Relaxed point defects in MgZn3Se4 (P-43m)

Each is one defect in a periodic cell, named by the atoms that it adds and removes. Nearby atoms may have rearranged, and its site needn't be the most stable one. Unless it was free, the lattice is the bulk crystal's, which may come from another functional.

Mg in place of one Se atom (Mg7Se23Zn18, charge +2), relaxed in r2SCAN:
48
Lattice="-5.7378 -5.7378 5.7378 -5.7378 5.7378 5.7378 -5.7378 0 -11.4757" pbc="T T T"
Se -7.134 -1.386 -10.057
Se -7.303 1.382 -7.177
Zn -8.488 -2.753 -6.14
Zn -8.702 2.875 -5.786
Mg -5.736 -0.018 -5.738
Mg -11.205 -5.468 -5.472
Se -7.295 -1.569 -4.292
Se -10.044 1.454 -4.316
Se -4.257 1.377 -4.239
Mg -9.136 -3.393 -3.395
Zn -11.514 2.861 -2.962
Zn -8.636 0.081 -2.912
Zn -5.714 2.796 -2.873
Zn -2.793 -0.05 -2.812
Zn -11.901 -2.729 -2.724
Se -7.291 -4.302 -1.558
Se -10.022 -1.571 -1.564
Se -12.929 1.39 -1.577
Se -4.284 -1.48 -1.479
Se -7.221 1.435 -1.485
Se -10.066 4.183 -1.455
Se -15.797 -1.377 -1.409
Mg -11.484 -0.012 -0.027
Mg -5.75 -0.02 0.008
Zn -8.579 2.836 0.019
Zn -8.641 -2.932 0.083
Se -12.904 -1.569 1.39
Se -7.243 -1.501 1.442
Se -10.002 1.416 1.433
Se -7.202 4.271 1.442
Se -4.32 1.499 1.47
Zn -5.812 -2.936 2.827
Zn -2.914 -0.02 2.754
Zn -14.263 -0.356 2.92
Zn -8.608 -0.034 2.871
Zn -11.384 2.82 2.853
Zn -5.762 2.91 2.902
Se -10.029 -1.499 4.23
Se -4.342 -1.456 4.175
Se -7.223 1.468 4.245
Se -7.13 -4.317 4.341
Zn -8.657 -2.948 5.666
Mg -11.455 -0.025 5.719
Mg -5.773 0 5.701
Zn -8.561 2.904 5.711
Se -7.306 -1.459 7.128
Se -10.022 1.511 7.147
Zn -8.728 -0.018 8.542

Mg in place of one Se atom (Mg7Se23Zn18, charge +4), loosely relaxed in r2SCAN:
48
Lattice="-5.7378 -5.7378 5.7378 -5.7378 5.7378 5.7378 -5.7378 0 -11.4757" pbc="T T T"
Se -7.309 1.374 -7.208
Zn -8.276 -2.519 -6.343
Mg -5.681 0.054 -5.81
Zn -8.698 2.823 -5.762
Se -7.235 -1.526 -4.325
Se -10.059 1.446 -4.328
Se -4.301 1.385 -4.241
Mg -8.681 -2.959 -2.955
Zn -11.481 2.821 -2.957
Zn -2.854 -0.037 -2.872
Zn -8.635 0.177 -2.907
Zn -5.706 2.816 -2.877
Zn -12.091 -2.518 -2.546
Se -12.935 1.377 -1.566
Se -10.063 -1.531 -1.517
Se -4.257 -1.471 -1.467
Se -7.21 1.463 -1.494
Se -10.074 4.155 -1.437
Mg -5.767 -0.032 -0.035
Zn -8.572 2.809 0.036
Mg -11.524 0.06 0.056
Zn -8.639 -2.929 0.205
Se -12.918 -1.573 1.378
Se -7.224 -1.475 1.443
Se -9.95 1.384 1.443
Se -4.341 1.474 1.408
Se -1.51 -1.491 1.506
Se -7.232 4.252 1.457
Zn -2.989 0.019 2.744
Zn -5.797 -2.913 2.802
Zn -11.227 2.824 2.836
Zn -5.762 2.839 2.835
Zn -8.575 -0.05 2.901
Zn -13.984 -0.597 3.22
Se -7.249 -4.235 4.237
Se -10.04 -1.483 4.219
Se -4.369 -1.445 4.182
Se -12.975 1.416 4.223
Se -7.224 1.472 4.241
Mg -6.078 5.41 5.401
Zn -8.709 -2.916 5.685
Mg -5.794 0.009 5.696
Zn -8.603 2.837 5.711
Mg -11.408 -0.107 5.806
Se -7.317 -1.445 7.108
Se -10.056 1.508 7.151
Zn -8.727 0.027 8.499
Se -9.981 -1.49 9.952

Mg in place of one Se atom (Mg7Se23Zn18, charge -2), relaxed in r2SCAN:
48
Lattice="-5.7378 -5.7378 5.7378 -5.7378 5.7378 5.7378 -5.7378 0 -11.4757" pbc="T T T"
Se -7.042 -1.329 -10.038
Zn -8.55 0.019 -8.659
Se -7.295 1.435 -7.112
Zn -9.109 -3.325 -6.102
Mg -5.787 -0.066 -5.717
Mg -11.459 -0.001 -5.725
Zn -8.635 2.887 -5.73
Mg -10.897 -5.169 -5.166
Se -7.269 -1.545 -4.216
Se -9.98 1.455 -4.244
Mg -9.217 -3.445 -3.494
Zn -11.839 -3.351 -3.383
Zn -5.672 2.8 -2.895
Zn -11.448 2.889 -2.889
Zn -5.703 -2.806 -2.796
Zn -8.564 0.007 -2.808
Zn -2.748 0.037 -2.789
Se -9.999 -1.56 -1.551
Se -12.864 1.445 -1.579
Se -7.238 -4.244 -1.51
Se -4.21 -1.423 -1.416
Se -7.158 1.47 -1.414
Se -15.778 -1.321 -1.315
Se -10.005 4.159 -1.343
Mg -11.486 -0.059 -0.064
Zn -8.593 -2.852 0.002
Mg -5.69 0.023 0.072
Zn -8.595 2.823 0.088
Se -9.945 -4.345 1.472
Se -12.839 -1.583 1.455
Se -7.246 -1.427 1.478
Se -10.048 1.439 1.503
Se -4.243 1.561 1.486
Se -7.157 4.278 1.495
Zn -14.748 -0.268 2.475
Zn -5.797 -2.837 2.887
Zn -8.618 0.039 2.909
Zn -5.662 2.963 2.973
Se -4.312 -1.349 4.124
Se -10.029 -1.455 4.254
Se -7.19 1.517 4.29
Se -7.085 -4.283 4.382
Zn -8.576 -2.836 5.678
Mg -11.489 0.054 5.718
Zn -8.498 2.963 5.819
Se -7.338 -1.353 7.162
Se -10.028 1.551 7.194
Zn -8.671 0.028 8.629

Mg in place of one Se atom (Mg7Se23Zn18, charge -4), loosely relaxed in r2SCAN:
48
Lattice="-5.7378 -5.7378 5.7378 -5.7378 5.7378 5.7378 -5.7378 0 -11.4757" pbc="T T T"
Zn -8.567 -0.002 -8.582
Se -7.175 1.51 -7.287
Se -9.932 -1.426 -7.195
Mg -5.763 0.008 -5.858
Zn -8.543 2.805 -5.769
Mg -11.433 -0.075 -5.699
Mg -11.37 -5.689 -5.649
Zn -9.463 -3.787 -5.563
Se -9.986 1.464 -4.251
Se -7.067 -1.302 -4.085
Zn -11.287 -3.735 -3.786
Mg -8.848 -3.023 -3.108
Zn -2.829 0.065 -2.926
Zn -5.601 -2.734 -2.756
Zn -14.31 -0.033 -2.842
Zn -8.507 0.189 -2.761
Zn -11.479 2.813 -2.797
Se -12.988 1.473 -1.457
Se -7.112 -4.083 -1.365
Se -4.131 -1.393 -1.391
Se -7.102 1.599 -1.371
Se -9.999 4.23 -1.447
Se -9.847 -1.288 -1.329
Mg -11.589 0.003 0.018
Mg -5.708 0.016 0.011
Zn -8.715 2.87 0.028
Zn -8.515 -2.722 0.13
Se -9.976 -4.261 1.391
Se -4.234 1.474 1.423
Se -12.982 -1.487 1.488
Se -10.054 1.462 1.544
Se -7.216 4.239 1.465
Se -7.133 -1.37 1.591
Zn -15.234 0.184 2.002
Zn -11.461 -2.832 2.749
Zn -5.706 2.821 2.85
Zn -8.616 0.05 2.934
Zn -5.662 -2.816 2.999
Se -7.219 -4.277 4.234
Se -4.308 4.194 4.231
Se -10.028 -1.451 4.255
Se -7.19 1.47 4.314
Zn -8.561 -2.827 5.723
Mg -11.511 0.009 5.736
Zn -8.6 2.815 5.845
Se -7.243 -1.459 7.194
Se -7.21 4.212 7.198
Se -10.075 1.444 7.251

Mg in place of one Se atom (Mg7Se23Zn18, charge +3, atomic moments summing to 0.3 μB), relaxed in r2SCAN:
48
Lattice="-5.7378 -5.7378 5.7378 -5.7378 5.7378 5.7378 -5.7378 0 -11.4757" pbc="T T T"
Se -7.291 1.382 -7.201
Zn -8.362 -2.629 -6.183
Mg -5.717 0.014 -5.767
Zn -8.687 2.826 -5.76
Se -7.246 -1.532 -4.27
Se -10.049 1.441 -4.311
Se -4.286 1.403 -4.256
Mg -8.944 -3.229 -3.217
Zn -2.849 -0.036 -2.867
Zn -8.627 0.119 -2.894
Zn -11.484 2.836 -2.945
Zn -5.713 2.821 -2.875
Zn -11.938 -2.617 -2.624
Se -12.929 1.39 -1.556
Se -7.244 -4.272 -1.52
Se -10.009 -1.537 -1.523
Se -4.267 -1.474 -1.477
Se -7.215 1.463 -1.488
Se -10.063 4.186 -1.451
Mg -11.496 0.017 0.016
Mg -5.762 -0.026 -0.027
Zn -8.581 2.833 0.023
Zn -8.624 -2.916 0.139
Se -12.92 -1.561 1.39
Se -9.978 1.409 1.436
Se -4.324 1.471 1.43
Se -7.23 -1.474 1.45
Se -1.484 -1.478 1.476
Se -7.222 4.265 1.45
Zn -5.787 -2.905 2.811
Zn -2.951 -0.001 2.761
Zn -11.308 2.826 2.846
Zn -5.767 2.856 2.842
Zn -8.599 -0.031 2.888
Zn -14.088 -0.434 3.104
Se -10.037 -1.48 4.229
Se -4.34 -1.457 4.196
Se -7.222 1.471 4.243
Se -7.226 -4.25 4.255
Mg -5.9 5.591 5.575
Zn -8.692 -2.913 5.691
Mg -5.783 0.002 5.699
Zn -8.605 2.85 5.706
Mg -11.449 -0.058 5.756
Se -7.297 -1.455 7.132
Se -10.046 1.497 7.157
Zn -8.711 0.015 8.527
Se -10.001 -1.474 9.981

Mg in place of one Se atom (Mg7Se23Zn18, charge +1, atomic moments summing to 0.5 μB), relaxed in r2SCAN:
48
Lattice="-5.7378 -5.7378 5.7378 -5.7378 5.7378 5.7378 -5.7378 0 -11.4757" pbc="T T T"
Se -7.136 -1.329 -10.074
Se -7.356 1.412 -7.163
Zn -8.732 -3.121 -6.002
Mg -5.796 0.008 -5.75
Zn -8.744 2.881 -5.803
Mg -11.214 -5.251 -5.397
Se -7.282 -1.55 -4.311
Se -10.032 1.443 -4.303
Se -4.255 1.399 -4.273
Mg -9.146 -3.362 -3.394
Zn -11.795 -3.253 -3.17
Zn -11.51 2.893 -3.013
Zn -8.613 0.028 -2.88
Zn -5.702 2.809 -2.901
Zn -2.814 -0.025 -2.818
Se -7.291 -4.263 -1.582
Se -10.037 -1.581 -1.592
Se -12.887 1.424 -1.631
Se -4.281 -1.467 -1.466
Se -7.215 1.47 -1.487
Se -10.068 4.209 -1.45
Se -15.835 -1.296 -1.35
Mg -11.467 -0.011 -0.108
Mg -5.743 0.02 0.015
Zn -8.591 2.845 0.033
Zn -8.681 -2.838 0.052
Se -12.89 -1.559 1.354
Se -7.235 -1.476 1.442
Se -10.016 1.421 1.427
Se -4.308 1.511 1.495
Se -7.198 4.287 1.452
Zn -5.809 -2.911 2.845
Zn -2.929 -0.055 2.827
Zn -11.391 2.906 2.792
Zn -8.604 -0.006 2.873
Zn -5.729 2.943 2.933
Zn -14.019 -0.511 3.131
Se -10.055 -1.463 4.225
Se -4.327 -1.512 4.218
Se -7.179 -4.282 4.328
Se -7.207 1.478 4.259
Zn -8.666 -2.883 5.683
Mg -11.456 0.017 5.736
Mg -5.776 -0.043 5.723
Zn -8.548 2.917 5.735
Se -7.303 -1.484 7.165
Se -10.01 1.516 7.168
Zn -8.684 -0.038 8.575

Mg in place of one Se atom (Mg7Se23Zn18, charge -1, atomic moments summing to 0.5 μB), relaxed in r2SCAN:
48
Lattice="-5.7378 -5.7378 5.7378 -5.7378 5.7378 5.7378 -5.7378 0 -11.4757" pbc="T T T"
Se -7.069 -1.299 -10.056
Se -7.374 1.41 -7.065
Zn -8.922 -3.444 -6.07
Mg -11.463 -0.049 -5.723
Mg -5.793 -0.034 -5.709
Zn -8.701 2.927 -5.74
Mg -10.988 -5.145 -5.24
Se -10.003 1.466 -4.263
Se -7.268 -1.536 -4.227
Mg -9.236 -3.318 -3.489
Zn -11.842 -3.466 -3.233
Zn -11.469 2.926 -2.95
Zn -5.7 2.83 -2.887
Zn -5.697 -2.813 -2.83
Zn -8.565 0.048 -2.831
Zn -2.77 0.037 -2.785
Se -12.821 1.405 -1.657
Se -9.99 -1.546 -1.557
Se -7.255 -4.256 -1.513
Se -4.226 -1.434 -1.427
Se -7.173 1.493 -1.428
Se -10.02 4.229 -1.416
Se -15.813 -1.293 -1.331
Mg -11.462 -0.031 -0.078
Zn -8.622 -2.837 0.026
Zn -8.594 2.868 0.048
Mg -5.704 0.032 0.057
Se -12.876 -1.532 1.427
Se -9.972 -4.321 1.48
Se -7.233 -1.435 1.476
Se -10.033 1.463 1.47
Se -4.26 1.541 1.503
Se -7.178 4.292 1.493
Zn -14.463 -0.169 2.707
Zn -2.873 -0.031 2.847
Zn -5.784 -2.849 2.884
Zn -8.611 0.045 2.896
Zn -5.69 2.948 2.965
Se -4.273 -1.47 4.208
Se -10.028 -1.449 4.245
Se -7.18 1.492 4.298
Se -7.103 -4.272 4.374
Zn -8.595 -2.846 5.691
Mg -11.474 0.04 5.729
Zn -8.499 2.95 5.793
Se -7.281 -1.459 7.195
Se -10.006 1.536 7.187
Zn -8.661 -0.035 8.577

Mg in place of one Se atom (Mg7Se23Zn18, charge -3, atomic moments summing to 0.5 μB), relaxed in r2SCAN:
48
Lattice="-5.7378 -5.7378 5.7378 -5.7378 5.7378 5.7378 -5.7378 0 -11.4757" pbc="T T T"
Zn -8.609 -0.04 -8.541
Se -7.226 1.484 -7.245
Se -9.936 -1.503 -7.137
Mg -5.777 0.005 -5.835
Zn -8.583 2.828 -5.765
Mg -11.416 -5.633 -5.697
Mg -11.447 -0.076 -5.713
Zn -9.384 -3.909 -5.64
Se -12.921 -1.525 -4.269
Se -9.999 1.468 -4.259
Se -12.93 4.257 -4.27
Se -7.111 -1.347 -4.108
Zn -11.369 -3.879 -3.677
Mg -8.842 -3.006 -3.089
Zn -14.269 -0.062 -2.871
Zn -2.879 0.066 -2.933
Zn -5.612 -2.755 -2.76
Zn -8.514 0.191 -2.775
Zn -11.485 2.827 -2.823
Se -12.953 1.453 -1.486
Se -10.008 4.279 -1.501
Se -7.109 -4.096 -1.352
Se -4.154 -1.394 -1.397
Se -9.86 -1.329 -1.372
Se -7.12 1.6 -1.382
Mg -11.556 0.006 0.005
Mg -5.706 0.033 0.018
Zn -8.693 2.92 -0.003
Zn -8.518 -2.735 0.134
Se -10.024 -4.231 1.403
Se -13.009 -1.453 1.468
Se -10.038 1.489 1.505
Se -4.234 1.479 1.454
Se -7.221 4.268 1.468
Se -7.131 -1.373 1.583
Zn -15.053 0.25 2.159
Zn -11.495 -2.796 2.786
Zn -8.609 0.067 2.914
Zn -5.714 2.842 2.859
Zn -5.657 -2.831 2.97
Se -7.245 -4.263 4.198
Se -4.307 4.236 4.246
Se -10.019 -1.433 4.254
Se -7.184 1.478 4.313
Zn -8.562 -2.832 5.721
Mg -11.483 0.024 5.755
Zn -8.574 2.849 5.828
Se -10.017 1.451 7.242

Zn in place of one Se atom (Mg6Se23Zn19, charge +4), loosely relaxed in r2SCAN:
48
Lattice="-5.7378 -5.7378 5.7378 -5.7378 5.7378 5.7378 -5.7378 0 -11.4757" pbc="T T T"
Se -7.308 1.377 -7.203
Zn -8.314 -2.567 -6.274
Mg -5.646 0.095 -5.825
Zn -8.695 2.828 -5.771
Se -7.221 -1.511 -4.334
Se -10.08 1.472 -4.336
Se -4.31 1.387 -4.192
Zn -8.649 0.243 -2.917
Zn -11.493 2.843 -2.943
Zn -5.727 2.845 -2.855
Zn -2.831 -0.036 -2.846
Zn -12.036 -2.562 -2.581
Zn -8.361 -2.63 -2.629
Se -12.924 1.388 -1.554
Se -7.221 -4.319 -1.49
Se -10.079 -1.518 -1.504
Se -7.205 1.467 -1.475
Se -4.248 -1.464 -1.449
Se -10.068 4.168 -1.434
Mg -5.753 -0.019 -0.019
Zn -8.566 2.833 0.033
Mg -11.544 0.091 0.096
Zn -8.657 -2.922 0.276
Se -12.929 -1.565 1.388
Se -9.919 1.383 1.442
Se -4.334 1.484 1.422
Se -7.208 -1.467 1.457
Se -1.504 -1.474 1.504
Se -7.224 4.264 1.463
Zn -5.78 -2.899 2.825
Zn -2.985 0.016 2.753
Zn -11.174 2.823 2.833
Zn -5.761 2.848 2.847
Zn -8.556 -0.045 2.92
Zn -14.021 -0.522 3.191
Se -10.033 -1.472 4.23
Se -4.348 -1.444 4.198
Se -7.23 -4.231 4.252
Se -7.211 1.477 4.259
Mg -6.022 5.465 5.457
Zn -8.7 -2.915 5.692
Mg -5.789 -0.009 5.706
Zn -8.593 2.84 5.726
Mg -11.364 -0.105 5.849
Se -7.315 -1.449 7.12
Se -10.034 1.519 7.183
Zn -8.705 0.025 8.521
Se -9.984 -1.477 9.962

Zn in place of one Se atom (Mg6Se23Zn19, charge -2), relaxed in r2SCAN:
48
Lattice="-5.7378 -5.7378 5.7378 -5.7378 5.7378 5.7378 -5.7378 0 -11.4757" pbc="T T T"
Se -7.083 -1.318 -10.045
Se -7.349 1.452 -7.087
Zn -8.98 -3.327 -6.074
Mg -5.81 -0.083 -5.733
Mg -11.468 -0.028 -5.709
Zn -8.663 2.935 -5.673
Mg -11.311 -5.195 -5.562
Se -7.289 -1.607 -4.32
Se -9.99 1.446 -4.255
Zn -9.667 -4.095 -3.956
Zn -11.829 -3.4 -3.284
Zn -5.782 -2.856 -2.866
Zn -8.591 -0.119 -2.879
Zn -2.859 -0.011 -2.891
Zn -5.733 2.804 -2.931
Zn -11.393 2.936 -2.913
Zn -14.341 0.023 -2.816
Se -10.06 -1.616 -1.604
Se -12.798 1.463 -1.584
Se -4.248 -1.453 -1.464
Se -7.198 1.422 -1.489
Se -9.944 4.233 -1.394
Se -15.798 -1.32 -1.34
Zn -8.637 -2.871 -0.083
Mg -11.434 -0.089 -0.079
Mg -5.717 0.02 0.014
Zn -8.603 2.791 0.02
Se -10.003 -4.323 1.421
Se -7.274 -1.418 1.429
Se -12.89 -1.49 1.491
Se -10.036 1.437 1.478
Se -4.271 1.538 1.466
Se -7.177 4.234 1.488
Zn -5.791 -2.794 2.814
Zn -2.858 0.024 2.842
Zn -8.621 0.036 2.893
Zn -14.257 0.052 2.968
Zn -5.688 2.933 2.967
Se -7.236 -4.219 4.211
Se -10.048 -1.465 4.227
Se -4.313 -1.398 4.157
Se -7.195 1.494 4.304
Se -12.769 1.473 4.442
Zn -8.628 -2.814 5.679
Zn -8.522 2.97 5.784
Mg -11.359 -0.012 5.855
Se -7.319 -1.419 7.185
Se -9.946 1.557 7.253

Zn in place of one Se atom (Mg6Se23Zn19, charge -4), loosely relaxed in r2SCAN:
48
Lattice="-5.7378 -5.7378 5.7378 -5.7378 5.7378 5.7378 -5.7378 0 -11.4757" pbc="T T T"
Zn -8.545 -0.006 -8.662
Se -7.263 1.459 -7.216
Zn -9.223 -3.466 -6.011
Mg -5.737 0.037 -5.761
Zn -8.62 2.854 -5.776
Mg -11.464 -0.003 -5.731
Mg -11.068 -5.361 -5.348
Se -9.994 1.469 -4.268
Se -7.15 -1.341 -4.223
Zn -9.316 -3.912 -3.703
Zn -11.603 -3.398 -3.473
Zn -2.794 0.05 -2.862
Zn -5.668 2.793 -2.922
Zn -11.503 2.86 -2.906
Zn -5.812 -2.724 -2.793
Zn -14.364 -0.034 -2.834
Zn -8.58 -0.004 -2.814
Se -12.901 1.434 -1.555
Se -7.136 -4.18 -1.403
Se -4.199 -1.402 -1.433
Se -10.007 -1.347 -1.409
Se -7.155 1.511 -1.408
Se -10.055 4.131 -1.346
Zn -8.572 -2.756 -0.09
Mg -11.509 0.044 0.045
Mg -5.712 0.012 0.024
Zn -8.622 2.821 0.078
Se -9.899 -4.261 1.406
Se -12.853 -1.597 1.445
Se -4.241 1.505 1.428
Se -7.212 -1.393 1.508
Se -7.171 4.258 1.477
Se -10.059 1.511 1.585
Zn -15.028 -0.503 2.234
Zn -5.781 -2.835 2.915
Zn -8.63 0.04 2.907
Zn -5.676 2.888 2.895
Se -4.306 -1.371 4.169
Se -7.146 -4.316 4.309
Se -10.03 -1.462 4.264
Se -7.211 1.502 4.293
Se -4.333 4.298 4.307
Zn -8.556 -2.861 5.674
Mg -11.486 0.055 5.738
Zn -8.62 2.892 5.817
Se -7.289 -1.408 7.141
Se -7.158 4.308 7.123
Se -10.044 1.479 7.259

Zn in place of one Se atom (Mg6Se23Zn19, charge +3, atomic moments summing to 0.5 μB), relaxed in r2SCAN:
48
Lattice="-5.7378 -5.7378 5.7378 -5.7378 5.7378 5.7378 -5.7378 0 -11.4757" pbc="T T T"
Se -7.224 -1.47 -9.964
Se -7.267 1.408 -7.18
Zn -8.347 -2.627 -6.105
Mg -5.706 0.026 -5.751
Zn -8.668 2.844 -5.735
Se -10.039 1.463 -4.289
Se -7.232 -1.521 -4.223
Se -4.291 1.43 -4.234
Zn -8.906 -3.208 -3.18
Zn -2.851 -0.009 -2.854
Zn -8.604 0.151 -2.878
Zn -11.474 2.851 -2.91
Zn -5.718 2.856 -2.851
Zn -11.882 -2.596 -2.593
Se -7.225 -4.227 -1.498
Se -15.718 -1.471 -1.487
Se -9.96 -1.526 -1.515
Se -4.248 -1.459 -1.458
Se -12.922 1.407 -1.524
Se -7.199 1.487 -1.463
Se -10.044 4.227 -1.449
Mg -11.478 0.025 0.026
Mg -5.748 -0.012 -0.013
Zn -8.578 2.859 0.031
Zn -8.609 -2.9 0.17
Se -12.924 -1.518 1.416
Se -9.959 1.422 1.444
Se -7.205 -1.458 1.473
Se -4.308 1.475 1.45
Se -7.216 4.281 1.472
Zn -5.749 -2.882 2.83
Zn -2.941 0.016 2.806
Zn -8.579 -0.013 2.901
Zn -11.282 2.84 2.859
Zn -5.751 2.86 2.853
Zn -14.098 -0.337 3.103
Se -10.018 -1.463 4.247
Se -4.313 -1.456 4.242
Se -7.22 -4.218 4.258
Se -7.206 1.486 4.264
Mg -5.972 5.524 5.512
Zn -8.682 -2.895 5.72
Mg -5.766 0.014 5.721
Zn -8.597 2.861 5.727
Mg -11.437 -0.052 5.773
Se -7.265 -1.454 7.157
Se -10.028 1.5 7.176
Zn -8.68 0.019 8.543

Zn in place of one Se atom (Mg6Se23Zn19, charge -3, atomic moments summing to 0.4 μB), loosely relaxed in r2SCAN:
48
Lattice="-5.7378 -5.7378 5.7378 -5.7378 5.7378 5.7378 -5.7378 0 -11.4757" pbc="T T T"
Zn -8.563 -0.023 -8.648
Se -7.281 1.459 -7.2
Zn -8.859 -3.136 -5.8
Mg -5.707 0.05 -5.781
Zn -8.632 2.856 -5.781
Mg -11.459 -0.027 -5.738
Mg -11.054 -5.363 -5.337
Se -7.178 -1.372 -4.307
Se -10.007 1.466 -4.281
Se -12.865 4.34 -4.337
Zn -9.507 -4.055 -3.776
Zn -11.512 -3.106 -3.113
Zn -8.6 -0.03 -2.861
Zn -11.508 2.85 -2.909
Zn -5.659 2.772 -2.894
Zn -5.812 -2.768 -2.844
Zn -2.776 0.029 -2.832
Se -7.316 -4.211 -1.58
Se -12.947 1.456 -1.58
Se -4.238 -1.43 -1.461
Se -10.071 -1.355 -1.439
Se -7.17 1.451 -1.441
Se -10.054 4.082 -1.336
Zn -8.61 -2.77 -0.097
Mg -5.71 0.001 0.034
Mg -11.555 0.064 0.028
Zn -8.592 2.78 0.075
Se -9.891 -4.28 1.432
Se -12.837 -1.634 1.438
Se -7.225 -1.435 1.487
Se -4.243 1.5 1.453
Se -7.171 4.266 1.458
Se -10.05 1.474 1.557
Zn -14.92 -0.579 2.332
Zn -5.761 -2.854 2.886
Zn -8.627 0.011 2.903
Zn -5.685 2.903 2.897
Se -4.273 -1.423 4.187
Se -10.033 -1.469 4.273
Se -7.194 1.485 4.278
Se -7.103 -4.292 4.358
Mg -11.576 0.095 5.638
Zn -8.564 -2.845 5.709
Zn -8.573 2.917 5.772
Se -7.272 -1.414 7.191
Se -10.064 1.496 7.164
Zn -8.676 -0.001 8.592
Se -10.061 -1.4 10.062

One interstitial Zn atom (Mg12Se48Zn37, charge +2), relaxed in r2SCAN:
97
Lattice="5.7378 11.4757 5.7378 5.7378 5.7378 -11.4757 -5.7378 11.4757 -5.7378" pbc="T T T"
Zn 2.875 17.218 -14.179
Se 1.453 15.717 -12.925
Se 4.292 18.707 -12.919
Se 4.246 24.412 -12.916
Mg 0 17.2 -11.45
Mg 5.737 17.209 -11.453
Mg 5.732 22.936 -11.469
Zn 2.888 14.355 -11.447
Zn 2.875 20.081 -11.436
Se 4.267 10.011 -10.034
Se 1.488 12.915 -10.012
Se -1.48 15.723 -9.989
Se 4.272 15.743 -9.991
Se 1.467 18.674 -9.999
Se 7.197 18.694 -10.011
Se 4.264 21.488 -9.998
Se 7.193 24.404 -9.988
Zn 0.129 14.432 -8.7
Zn 2.907 11.48 -8.59
Zn 8.581 11.489 -8.605
Zn 5.743 14.346 -8.595
Zn 2.876 17.219 -8.605
Zn 8.566 17.225 -8.605
Zn 0.014 20.08 -8.601
Zn 5.727 20.08 -8.61
Zn 2.859 22.955 -8.617
Zn 5.716 25.812 -8.609
Zn 5.624 8.703 -8.506
Se 4.268 7.177 -7.199
Se 1.507 9.977 -7.23
Se 7.221 9.988 -7.208
Se -1.463 12.926 -7.177
Se 4.288 12.943 -7.198
Se 1.489 15.747 -7.18
Se 7.2 15.751 -7.203
Se 4.269 18.684 -7.207
Se 9.976 18.708 -7.233
Se 1.471 21.489 -7.212
Se 7.199 21.486 -7.214
Se 4.266 24.415 -7.213
Zn 2.868 20.089 -5.771
Zn 8.578 20.088 -5.751
Mg 5.735 22.951 -5.754
Zn 2.906 8.615 -5.727
Zn -2.858 11.465 -5.727
Mg 0.174 11.474 -5.728
Mg 5.75 11.467 -5.735
Zn 2.914 14.349 -5.722
Zn 8.566 14.349 -5.731
Zn -2.857 14.51 -5.731
Mg 0.018 17.233 -5.732
Mg 5.733 17.217 -5.742
Mg 11.317 17.22 -5.735
Se 1.49 7.196 -4.289
Se -1.465 10.029 -4.281
Se 4.287 10.004 -4.263
Se -4.259 12.931 -4.288
Se 7.196 12.943 -4.266
Se 4.281 15.757 -4.26
Se 1.487 18.703 -4.253
Se 7.207 18.681 -4.278
Se 4.284 21.466 -4.286
Se 1.512 12.973 -4.236
Se 9.97 15.728 -4.248
Se -1.444 15.774 -4.239
Zn -0.15 19.964 -2.983
Zn 2.868 22.953 -3.016
Zn 2.895 5.76 -2.857
Zn 2.923 11.492 -2.864
Zn 5.737 14.341 -2.871
Zn 0.026 14.358 -2.854
Zn 2.865 17.193 -2.865
Zn 8.573 17.211 -2.864
Zn 5.753 20.07 -2.885
Zn 0.159 8.493 -2.74
Se 1.457 4.292 -1.489
Se -1.478 7.219 -1.48
Se 4.28 7.214 -1.459
Se 1.496 10.039 -1.458
Se 4.282 12.956 -1.456
Se 7.201 15.743 -1.465
Se 1.474 15.751 -1.457
Se 4.29 18.666 -1.485
Se 1.475 21.51 -1.441
Mg 0.002 5.758 -0.001
Zn 2.875 8.603 0
Mg 5.743 11.474 -0.012
Zn 2.865 14.336 -0.002
Zn 8.609 14.343 -0.03
Mg 5.735 17.194 0.005
Zn 2.875 19.93 0.001
Se 1.469 7.216 1.466
Se 4.252 10.036 1.467
Se 7.195 12.967 1.452
Se 4.264 15.741 1.466
Zn 5.724 14.351 2.859
Zn 2.871 17.188 2.867
